Relaxed structures from a DFT study of SiH2Br adsorbed on Mo/Si-terminated tetragonal MoSi2(110)

They can include metastable forms and reference structures, such as a clean host or a free molecule. Learned potentials proposed many of the starting structures, and made any amorphous part.

A slab (BrH2Mo28Si57), relaxed in rev-vdW-DF2 with the first 42 atoms held:
88
Lattice="12.0174 0 0 -6.0044 10.4182 0 0 0 22.5" pbc="T T F"
Si 10.746 0.245 6
Mo 8.155 0.744 6
Si 5.564 1.243 6
Si 3.021 1.733 6
Mo 0.43 2.232 6
Si 9.857 2.732 6
Si 7.314 3.222 6
Mo 4.723 3.721 6
Si 2.132 4.22 6
Si -0.411 4.71 6
Mo -3.002 5.209 6
Si 6.424 5.708 6
Si 3.881 6.198 6
Mo 1.29 6.697 6
Si -1.301 7.197 6
Si -3.844 7.686 6
Mo 5.583 8.186 6
Si 2.992 8.685 6
Si 0.449 9.175 6
Mo -2.142 9.674 6
Si -4.733 10.173 6
Mo 0 0 8.274
Si 9.426 0.499 8.274
Si 6.884 0.989 8.274
Mo 4.293 1.488 8.274
Si 1.702 1.988 8.274
Si -0.841 2.477 8.274
Mo 8.585 2.977 8.274
Si 5.994 3.476 8.274
Si 3.451 3.966 8.274
Mo 0.86 4.465 8.274
Si -1.731 4.964 8.274
Si 7.744 5.454 8.274
Mo 5.153 5.953 8.274
Si 2.562 6.452 8.274
Si 0.019 6.942 8.274
Mo -2.572 7.441 8.274
Si 6.854 7.941 8.274
Si 4.312 8.431 8.274
Mo 1.721 8.93 8.274
Si -0.871 9.429 8.274
Si -3.413 9.919 8.274
Si 10.766 0.243 10.536
Mo 8.154 0.743 10.508
Si 5.545 1.249 10.537
Mo 0.436 2.234 10.514
Mo 4.718 3.726 10.513
Mo 9.013 5.192 10.541
Mo 1.293 6.715 10.532
Mo 5.585 8.186 10.517
Mo -2.142 9.673 10.521
Si 3.015 1.738 10.568
Si 9.868 2.727 10.569
Si 7.301 3.22 10.568
Si 2.129 4.228 10.568
Si -0.412 4.714 10.579
Si 6.426 5.707 10.581
Si 3.881 6.203 10.572
Si -1.302 7.192 10.577
Si -3.842 7.678 10.575
Si 2.994 8.686 10.58
Si 0.446 9.175 10.582
Si -4.724 10.171 10.568
Mo 0.01 0.01 12.711
Si 9.492 0.499 12.718
Si 6.826 1.013 12.719
Mo 4.289 1.5 12.713
Mo 0.864 4.476 12.725
Mo 5.151 5.958 12.729
Mo -2.576 7.426 12.73
Si 1.671 1.998 12.831
Si -0.803 2.484 12.844
Mo 8.569 2.893 12.761
Si 5.958 3.49 12.839
Si 3.466 3.968 12.823
Si 2.536 6.468 12.842
Si 0.054 6.946 12.842
Si 6.831 7.946 12.834
Si 4.353 8.428 12.826
Mo 1.732 8.984 12.772
Si -0.914 9.427 12.834
Si -3.378 9.913 12.841
Si -1.778 4.945 12.876
Si 7.777 5.42 12.875
Si 8.423 2.055 15.132
Br 1.92 9.945 15.361
H 9.624 1.935 16.032
H 7.287 2.403 16.056

A slab (BrH2Mo28Si57), relaxed in rev-vdW-DF2 with the first 42 atoms held:
88
Lattice="12.0174 0 0 -6.0044 10.4182 0 0 0 22.5" pbc="T T F"
Si 10.746 0.245 6
Mo 8.155 0.744 6
Si 5.564 1.243 6
Si 3.021 1.733 6
Mo 0.43 2.232 6
Si 9.857 2.732 6
Si 7.314 3.222 6
Mo 4.723 3.721 6
Si 2.132 4.22 6
Si -0.411 4.71 6
Mo -3.002 5.209 6
Si 6.424 5.708 6
Si 3.881 6.198 6
Mo 1.29 6.697 6
Si -1.301 7.197 6
Si -3.844 7.686 6
Mo 5.583 8.186 6
Si 2.992 8.685 6
Si 0.449 9.175 6
Mo -2.142 9.674 6
Si -4.733 10.173 6
Mo 0 0 8.274
Si 9.426 0.499 8.274
Si 6.884 0.989 8.274
Mo 4.293 1.488 8.274
Si 1.702 1.988 8.274
Si -0.841 2.477 8.274
Mo 8.585 2.977 8.274
Si 5.994 3.476 8.274
Si 3.451 3.966 8.274
Mo 0.86 4.465 8.274
Si -1.731 4.964 8.274
Si 7.744 5.454 8.274
Mo 5.153 5.953 8.274
Si 2.562 6.452 8.274
Si 0.019 6.942 8.274
Mo -2.572 7.441 8.274
Si 6.854 7.941 8.274
Si 4.312 8.431 8.274
Mo 1.721 8.93 8.274
Si -0.871 9.429 8.274
Si -3.413 9.919 8.274
Mo 8.154 0.748 10.508
Mo 0.431 2.236 10.506
Mo 4.723 3.717 10.511
Mo -3.001 5.206 10.511
Si 3.899 6.198 10.55
Si -1.315 7.204 10.549
Mo 5.586 8.185 10.506
Mo -2.147 9.676 10.506
Si 10.74 0.247 10.561
Si 5.568 1.242 10.567
Si 3.019 1.734 10.556
Si 9.861 2.731 10.552
Si 7.312 3.219 10.56
Si 2.132 4.212 10.604
Si -0.414 4.703 10.607
Si 6.438 5.701 10.557
Mo 1.289 6.694 10.638
Si -3.857 7.69 10.556
Si 3.011 8.696 10.581
Si 0.436 9.193 10.579
Si -4.733 10.174 10.557
Mo 0.005 0.015 12.703
Mo 4.285 1.486 12.71
Mo 8.59 2.968 12.701
Mo 5.187 5.935 12.701
Mo -2.609 7.449 12.697
Si 9.403 0.513 12.823
Si 6.907 0.993 12.818
Si 1.681 1.95 12.784
Si -0.836 2.431 12.786
Si 5.987 3.463 12.812
Si 3.518 3.935 12.835
Si -1.806 4.959 12.841
Si 7.768 5.45 12.829
Si 2.711 6.389 12.848
Si -0.144 6.941 12.849
Si 6.827 7.942 12.821
Si 4.368 8.432 12.833
Mo 1.732 8.989 12.773
Si -0.92 9.448 12.828
Si -3.401 9.919 12.813
Mo 0.85 4.416 12.858
Si 1.369 7.102 14.55
H 1.704 8.806 14.618
Br 0.728 3.888 15.403
H 1.328 6.89 16.022

A slab (BrH2Mo28Si57), relaxed in rev-vdW-DF2 with the first 42 atoms held:
88
Lattice="12.0174 0 0 -6.0044 10.4182 0 0 0 22.5" pbc="T T F"
Si 10.746 0.245 6
Mo 8.155 0.744 6
Si 5.564 1.243 6
Si 3.021 1.733 6
Mo 0.43 2.232 6
Si 9.857 2.732 6
Si 7.314 3.222 6
Mo 4.723 3.721 6
Si 2.132 4.22 6
Si -0.411 4.71 6
Mo -3.002 5.209 6
Si 6.424 5.708 6
Si 3.881 6.198 6
Mo 1.29 6.697 6
Si -1.301 7.197 6
Si -3.844 7.686 6
Mo 5.583 8.186 6
Si 2.992 8.685 6
Si 0.449 9.175 6
Mo -2.142 9.674 6
Si -4.733 10.173 6
Mo 0 0 8.274
Si 9.426 0.499 8.274
Si 6.884 0.989 8.274
Mo 4.293 1.488 8.274
Si 1.702 1.988 8.274
Si -0.841 2.477 8.274
Mo 8.585 2.977 8.274
Si 5.994 3.476 8.274
Si 3.451 3.966 8.274
Mo 0.86 4.465 8.274
Si -1.731 4.964 8.274
Si 7.744 5.454 8.274
Mo 5.153 5.953 8.274
Si 2.562 6.452 8.274
Si 0.019 6.942 8.274
Mo -2.572 7.441 8.274
Si 6.854 7.941 8.274
Si 4.312 8.431 8.274
Mo 1.721 8.93 8.274
Si -0.871 9.429 8.274
Si -3.413 9.919 8.274
Mo 8.155 0.746 10.509
Mo 0.434 2.243 10.532
Mo 4.72 3.721 10.518
Mo 9.007 5.213 10.516
Mo 1.302 6.692 10.51
Mo 5.583 8.184 10.521
Mo -2.146 9.667 10.534
Si 10.748 0.241 10.568
Si 5.562 1.247 10.569
Si 3.017 1.733 10.578
Si 9.854 2.728 10.564
Si 7.309 3.221 10.566
Si 2.138 4.221 10.581
Si -0.404 4.712 10.57
Si 6.424 5.707 10.574
Si 3.882 6.199 10.572
Si -1.296 7.196 10.553
Si -3.856 7.686 10.562
Si 2.995 8.688 10.566
Si 0.45 9.179 10.564
Si -4.729 10.173 10.581
Mo 4.29 1.495 12.724
Mo 8.579 2.974 12.716
Mo 5.153 5.954 12.723
Mo 1.721 8.936 12.715
Mo 6.013 10.409 12.725
Si 9.409 0.498 12.809
Si 6.901 0.988 12.809
Si -0.827 2.448 12.818
Si 5.962 3.484 12.828
Si 3.467 3.978 12.832
Mo 0.816 4.495 12.779
Si -1.776 4.929 12.774
Si 7.763 5.44 12.846
Si 2.539 6.477 12.835
Si 0.048 6.99 12.758
Mo -2.518 7.403 12.762
Si 6.855 7.931 12.845
Si 4.338 8.417 12.831
Si -0.888 9.453 12.84
Si 1.661 1.992 12.859
Si -3.372 9.892 12.877
Si -1.961 6.838 15.169
Br -0.087 5.071 15.379
H -2.864 6.058 16.081
H -1.237 7.789 16.083

A slab (BrH2Mo28Si57), relaxed in rev-vdW-DF2 with the first 42 atoms held:
88
Lattice="12.0174 0 0 -6.0044 10.4182 0 0 0 22.5" pbc="T T F"
Si 10.746 0.245 6
Mo 8.155 0.744 6
Si 5.564 1.243 6
Si 3.021 1.733 6
Mo 0.43 2.232 6
Si 9.857 2.732 6
Si 7.314 3.222 6
Mo 4.723 3.721 6
Si 2.132 4.22 6
Si -0.411 4.71 6
Mo -3.002 5.209 6
Si 6.424 5.708 6
Si 3.881 6.198 6
Mo 1.29 6.697 6
Si -1.301 7.197 6
Si -3.844 7.686 6
Mo 5.583 8.186 6
Si 2.992 8.685 6
Si 0.449 9.175 6
Mo -2.142 9.674 6
Si -4.733 10.173 6
Mo 0 0 8.274
Si 9.426 0.499 8.274
Si 6.884 0.989 8.274
Mo 4.293 1.488 8.274
Si 1.702 1.988 8.274
Si -0.841 2.477 8.274
Mo 8.585 2.977 8.274
Si 5.994 3.476 8.274
Si 3.451 3.966 8.274
Mo 0.86 4.465 8.274
Si -1.731 4.964 8.274
Si 7.744 5.454 8.274
Mo 5.153 5.953 8.274
Si 2.562 6.452 8.274
Si 0.019 6.942 8.274
Mo -2.572 7.441 8.274
Si 6.854 7.941 8.274
Si 4.312 8.431 8.274
Mo 1.721 8.93 8.274
Si -0.871 9.429 8.274
Si -3.413 9.919 8.274
Mo 0.43 2.233 10.515
Mo 4.719 3.719 10.506
Mo -3.006 5.218 10.503
Mo 1.289 6.698 10.52
Mo 5.587 8.181 10.513
Mo -2.145 9.677 10.505
Si 10.745 0.238 10.589
Mo 8.16 0.728 10.576
Si 5.564 1.241 10.569
Si 3.018 1.737 10.564
Si 9.857 2.735 10.578
Si 7.312 3.225 10.564
Si 2.131 4.218 10.561
Si -0.419 4.71 10.56
Si 6.423 5.705 10.562
Si 3.877 6.198 10.572
Si -1.3 7.198 10.569
Si -3.846 7.69 10.564
Si 3.005 8.68 10.58
Si 0.437 9.171 10.562
Si -4.727 10.172 10.56
Mo 4.287 1.495 12.72
Mo 8.573 3.024 12.719
Mo 0.858 4.466 12.71
Mo 5.156 5.943 12.721
Mo -2.576 7.449 12.716
Mo -5.985 10.413 12.716
Si 6.866 1.004 12.832
Si 1.685 1.984 12.82
Si -0.789 2.505 12.836
Si 5.971 3.482 12.801
Si 3.472 3.968 12.803
Si -1.766 4.978 12.802
Si 7.764 5.48 12.805
Si 2.54 6.424 12.837
Si 0.034 6.921 12.821
Si 6.831 7.94 12.815
Si 4.345 8.421 12.83
Mo 1.69 8.863 12.775
Si -0.909 9.428 12.83
Si -3.386 9.924 12.808
Si 9.526 0.658 13.011
H 1.522 8.738 14.597
Si 2.637 9.998 14.865
H 3.653 9.32 15.73
Br 7.354 0.788 16.304

A slab (BrH2Mo28Si57), relaxed in rev-vdW-DF2 with the first 42 atoms held:
88
Lattice="12.0174 0 0 -6.0044 10.4182 0 0 0 22.5" pbc="T T F"
Si 10.746 0.245 6
Mo 8.155 0.744 6
Si 5.564 1.243 6
Si 3.021 1.733 6
Mo 0.43 2.232 6
Si 9.857 2.732 6
Si 7.314 3.222 6
Mo 4.723 3.721 6
Si 2.132 4.22 6
Si -0.411 4.71 6
Mo -3.002 5.209 6
Si 6.424 5.708 6
Si 3.881 6.198 6
Mo 1.29 6.697 6
Si -1.301 7.197 6
Si -3.844 7.686 6
Mo 5.583 8.186 6
Si 2.992 8.685 6
Si 0.449 9.175 6
Mo -2.142 9.674 6
Si -4.733 10.173 6
Mo 0 0 8.274
Si 9.426 0.499 8.274
Si 6.884 0.989 8.274
Mo 4.293 1.488 8.274
Si 1.702 1.988 8.274
Si -0.841 2.477 8.274
Mo 8.585 2.977 8.274
Si 5.994 3.476 8.274
Si 3.451 3.966 8.274
Mo 0.86 4.465 8.274
Si -1.731 4.964 8.274
Si 7.744 5.454 8.274
Mo 5.153 5.953 8.274
Si 2.562 6.452 8.274
Si 0.019 6.942 8.274
Mo -2.572 7.441 8.274
Si 6.854 7.941 8.274
Si 4.312 8.431 8.274
Mo 1.721 8.93 8.274
Si -0.871 9.429 8.274
Si -3.413 9.919 8.274
Mo 8.141 0.743 10.51
Mo 0.427 2.222 10.535
Mo 4.722 3.719 10.513
Mo -2.999 5.213 10.51
Mo 1.293 6.711 10.534
Mo 5.593 8.187 10.516
Mo -2.142 9.673 10.524
Si 10.742 0.245 10.551
Si 5.56 1.243 10.574
Si 3.018 1.731 10.581
Si 9.857 2.737 10.566
Si 7.312 3.225 10.564
Si 2.13 4.214 10.567
Si -0.409 4.714 10.568
Si 6.429 5.705 10.562
Si 3.883 6.193 10.564
Si -1.298 7.198 10.577
Si -3.841 7.688 10.577
Si 2.986 8.69 10.57
Si 0.444 9.179 10.582
Si -4.722 10.169 10.562
Mo 4.286 1.483 12.729
Mo 8.582 2.984 12.716
Mo 0.862 4.464 12.72
Mo 5.161 5.947 12.713
Mo -2.566 7.444 12.73
Si 9.417 0.554 12.751
Si 6.908 1.006 12.831
Si -0.82 2.494 12.845
Si 5.968 3.458 12.822
Si 3.473 3.954 12.819
Si -1.751 4.978 12.817
Si 7.769 5.466 12.812
Si 2.545 6.426 12.82
Si 6.833 7.934 12.847
Si 4.342 8.381 12.77
Mo 1.777 8.945 12.783
Si -0.888 9.434 12.841
Mo 5.946 10.399 12.764
Si 1.647 1.969 12.87
Si 0.065 6.947 12.853
Si -3.412 9.915 12.853
Si 5.21 10.108 15.169
Br 2.813 9.147 15.375
H 10.874 0.848 16.069
H 5.759 9.062 16.099
